Relaxed structures from a DFT study of the hcp Re(0001) / fcc Ir(111) junction

They can include metastable forms and reference structures, such as a clean host or a free molecule. Learned potentials proposed many of the starting structures, and made any amorphous part.

The stack (Ir20Re20), relaxed in r2SCAN under constraints:
40
Lattice="5.4771 0 0 -2.7385 4.7433 0 0 0 34" pbc="T T F"
Re 0 1.581 6.5
Re 2.739 1.581 6.5
Re -1.369 3.953 6.5
Re 1.369 3.953 6.5
Re 0 0 8.741
Re 2.739 0 8.741
Re -1.369 2.372 8.741
Re 1.369 2.372 8.741
Re 0.002 1.581 11.008
Re 2.741 1.581 11.008
Re -1.367 3.953 11.008
Re 1.372 3.953 11.008
Re 0.003 0.003 13.229
Re 2.742 0.003 13.229
Re -1.366 2.374 13.229
Re 1.372 2.374 13.229
Re 0.003 1.583 15.462
Re 2.741 1.583 15.462
Re -1.366 3.955 15.462
Re 1.372 3.955 15.462
Ir 0.004 0.002 17.614
Ir 2.742 0.002 17.614
Ir -1.366 2.374 17.614
Ir 1.373 2.374 17.614
Ir 0.005 1.583 19.884
Ir 2.743 1.583 19.884
Ir -1.365 3.955 19.884
Ir 1.374 3.955 19.884
Ir 1.373 0.792 22.095
Ir 4.111 0.792 22.095
Ir 0.003 3.164 22.095
Ir 2.742 3.164 22.095
Ir 0.005 0.002 24.285
Ir 2.743 0.002 24.285
Ir -1.365 2.373 24.285
Ir 1.374 2.373 24.285
Ir 0.005 1.583 26.497
Ir 2.743 1.583 26.497
Ir -1.365 3.954 26.497
Ir 1.374 3.954 26.497

The stack (Ir20Re20), relaxed in r2SCAN under constraints:
40
Lattice="5.4771 0 0 -2.7385 4.7433 0 0 0 34" pbc="T T F"
Re 0 1.581 6.5
Re 2.739 1.581 6.5
Re -1.369 3.953 6.5
Re 1.369 3.953 6.5
Re 0 0 8.741
Re 2.739 0 8.741
Re -1.369 2.372 8.741
Re 1.369 2.372 8.741
Re 0.003 1.58 11.014
Re 2.741 1.58 11.014
Re -1.367 3.952 11.014
Re 1.372 3.952 11.014
Re 0.003 0.001 13.222
Re 2.742 0.001 13.222
Re -1.366 2.373 13.222
Re 1.372 2.373 13.222
Re 0.003 1.581 15.468
Re 2.742 1.581 15.468
Re -1.366 3.953 15.468
Re 1.372 3.953 15.468
Ir 0.004 0 17.606
Ir 2.742 0 17.606
Ir -1.366 2.372 17.606
Ir 1.373 2.372 17.606
Ir 0.004 1.58 19.888
Ir 2.742 1.58 19.888
Ir -1.365 3.952 19.888
Ir 1.373 3.952 19.888
Ir 0.002 0 22.102
Ir 2.741 0 22.102
Ir -1.367 2.371 22.102
Ir 1.371 2.371 22.102
Ir 1.371 0.79 24.286
Ir 4.109 0.79 24.286
Ir 0.001 3.162 24.286
Ir 2.74 3.162 24.286
Ir 0.001 1.581 26.497
Ir 2.74 1.581 26.497
Ir -1.368 3.953 26.497
Ir 1.371 3.953 26.497

The stack (Ir20Re20), relaxed in r2SCAN under constraints:
40
Lattice="5.4771 0 0 -2.7385 4.7433 0 0 0 34" pbc="T T F"
Re 0 1.581 6.5
Re 2.739 1.581 6.5
Re -1.369 3.953 6.5
Re 1.369 3.953 6.5
Re 0 0 8.741
Re 2.739 0 8.741
Re -1.369 2.372 8.741
Re 1.369 2.372 8.741
Re 0.003 1.582 11
Re 2.742 1.582 11
Re -1.366 3.953 11
Re 1.372 3.953 11
Re 0.007 0.002 13.233
Re 2.745 0.002 13.233
Re -1.363 2.374 13.233
Re 1.376 2.374 13.233
Re 0.005 1.583 15.453
Re 2.743 1.583 15.453
Re -1.364 3.955 15.453
Re 1.374 3.955 15.453
Ir 0.005 0.003 17.618
Ir 2.744 0.003 17.618
Ir -1.364 2.375 17.618
Ir 1.374 2.375 17.618
Ir 1.374 0.796 19.913
Ir 4.112 0.796 19.913
Ir 0.005 3.167 19.913
Ir 2.743 3.167 19.913
Ir 0.006 1.588 22.12
Ir 2.744 1.588 22.12
Ir -1.363 3.96 22.12
Ir 1.375 3.96 22.12
Ir 0.004 0.008 24.308
Ir 2.742 0.008 24.308
Ir -1.365 2.38 24.308
Ir 1.373 2.38 24.308
Ir 1.373 0.798 26.519
Ir 4.112 0.798 26.519
Ir 0.004 3.17 26.519
Ir 2.742 3.17 26.519

The stack (Ir20Re20), relaxed in r2SCAN under constraints:
40
Lattice="5.4771 0 0 -2.7385 4.7433 0 0 0 34" pbc="T T F"
Re 0 1.581 6.5
Re 2.739 1.581 6.5
Re -1.369 3.953 6.5
Re 1.369 3.953 6.5
Re 0 0 8.741
Re 2.739 0 8.741
Re -1.369 2.372 8.741
Re 1.369 2.372 8.741
Re 0.003 1.58 11.003
Re 2.741 1.58 11.003
Re -1.367 3.952 11.003
Re 1.372 3.952 11.003
Re 0.005 0.001 13.231
Re 2.744 0.001 13.231
Re -1.364 2.372 13.231
Re 1.374 2.372 13.231
Re 0.004 1.58 15.454
Re 2.743 1.58 15.454
Re -1.365 3.952 15.454
Re 1.373 3.952 15.454
Ir -1.364 2.371 17.608
Ir 1.375 2.371 17.608
Ir -2.733 4.743 17.608
Ir 0.005 4.743 17.608
Ir 1.374 0.794 19.919
Ir 4.113 0.794 19.919
Ir 0.005 3.165 19.919
Ir 2.744 3.165 19.919
Ir 0.006 0.001 22.133
Ir 2.745 0.001 22.133
Ir -1.363 2.372 22.133
Ir 1.376 2.372 22.133
Ir 0.007 1.58 24.314
Ir 2.746 1.58 24.314
Ir -1.362 3.952 24.314
Ir 1.376 3.952 24.314
Ir 1.376 0.79 26.525
Ir 4.115 0.79 26.525
Ir 0.007 3.162 26.525
Ir 2.746 3.162 26.525

One of the parted halves (Re20), relaxed in r2SCAN with the first 8 atoms held:
20
Lattice="5.4771 0 0 -2.7385 4.7433 0 0 0 34" pbc="T T F"
Re 0 1.581 6.5
Re 2.739 1.581 6.5
Re -1.369 3.953 6.5
Re 1.369 3.953 6.5
Re 0 0 8.741
Re 2.739 0 8.741
Re -1.369 2.372 8.741
Re 1.369 2.372 8.741
Re 0 1.583 10.973
Re 2.739 1.584 10.973
Re -1.369 3.955 10.973
Re 1.37 3.955 10.973
Re 0.004 0 13.27
Re 2.743 0 13.27
Re -1.365 2.372 13.27
Re 1.373 2.371 13.27
Re 0.004 1.582 15.391
Re 2.742 1.581 15.391
Re -1.365 3.953 15.391
Re 1.374 3.954 15.391

One of the parted halves (Ir20), relaxed in r2SCAN with the first 8 atoms held:
20
Lattice="5.4771 0 0 -2.7385 4.7433 0 0 0 34" pbc="T T F"
Ir 0.005 0.002 24.285
Ir 2.743 0.002 24.285
Ir -1.365 2.373 24.285
Ir 1.374 2.373 24.285
Ir 0.005 1.583 26.497
Ir 2.743 1.583 26.497
Ir -1.365 3.954 26.497
Ir 1.374 3.954 26.497
Ir 0.001 0.013 17.714
Ir 2.739 0.013 17.714
Ir -1.368 2.385 17.714
Ir 1.37 2.385 17.714
Ir -0.002 1.591 19.875
Ir 2.736 1.591 19.874
Ir -1.371 3.962 19.874
Ir 1.368 3.962 19.875
Ir 1.371 0.796 22.085
Ir 4.109 0.796 22.085
Ir 0.001 3.168 22.085
Ir 2.74 3.168 22.085
